Relaxed crystal structures

LiAg3O2 (Ibam), relaxed in r2SCAN+rVV10:
{"group": "Ibam", "cell": {"a": 5.915, "b": 9.878, "c": 5.632}, "sites": [["Li", "4a", 0, 0, 0.25], ["Ag", "4d", 0.5, 0, 0], ["Ag", "8e", 0.25, 0.25, 0.25], ["O", "8j", 0.1786, 0.0954, 0]]}

MgO2 (Imm2), no spin, relaxed in r2SCAN+rVV10:
{"group": "Imm2", "cell": {"a": 3.136, "b": 3.814, "c": 5.138}, "sites": [["Mg", "2a", 0, 0, 0], ["O", "4d", 0, 0.1941, 0.376]]}

MgO2 (R-3m), no spin, relaxed in r2SCAN+rVV10:
{"group": "R-3m", "cell": {"a": 3.146, "c": 10.373}, "sites": [["Mg", "3a", 0, 0, 0], ["O", "6c", 0, 0, 0.4291]]}

LiAgO2 (Imm2), relaxed in r2SCAN+rVV10:
{"group": "Imm2", "cell": {"a": 3.233, "b": 2.925, "c": 10.216}, "sites": [["Ag", "2a", 0, 0, 0], ["Li", "2a", 0, 0, 0.2635], ["O", "2b", 0, 0.5, 0.133], ["O", "2b", 0, 0.5, 0.8674]]}

LiAgO2 (Cm), relaxed in r2SCAN+rVV10:
{"group": "Cm", "cell": {"a": 10.2, "b": 2.92, "c": 3.217, "beta": 99.16}, "sites": [["Li", "2a", 0, 0, 0], ["Ag", "2a", 0.738, 0, 0.7142], ["O", "2a", 0.3667, 0, 0.9171], ["O", "2a", 0.1068, 0, 0.5496]]}

LiAgO2 (P21/m), relaxed in r2SCAN+rVV10:
{"group": "P2_1/m", "cell": {"a": 5.592, "b": 2.88, "c": 5.761, "beta": 90.8}, "sites": [["Ag", "2e", 0.6115, 0.25, 0.7594], ["Li", "2e", 0.1187, 0.25, 0.8177], ["O", "2e", 0.1471, 0.25, 0.1705], ["O", "2e", 0.6349, 0.25, 0.2879]]}
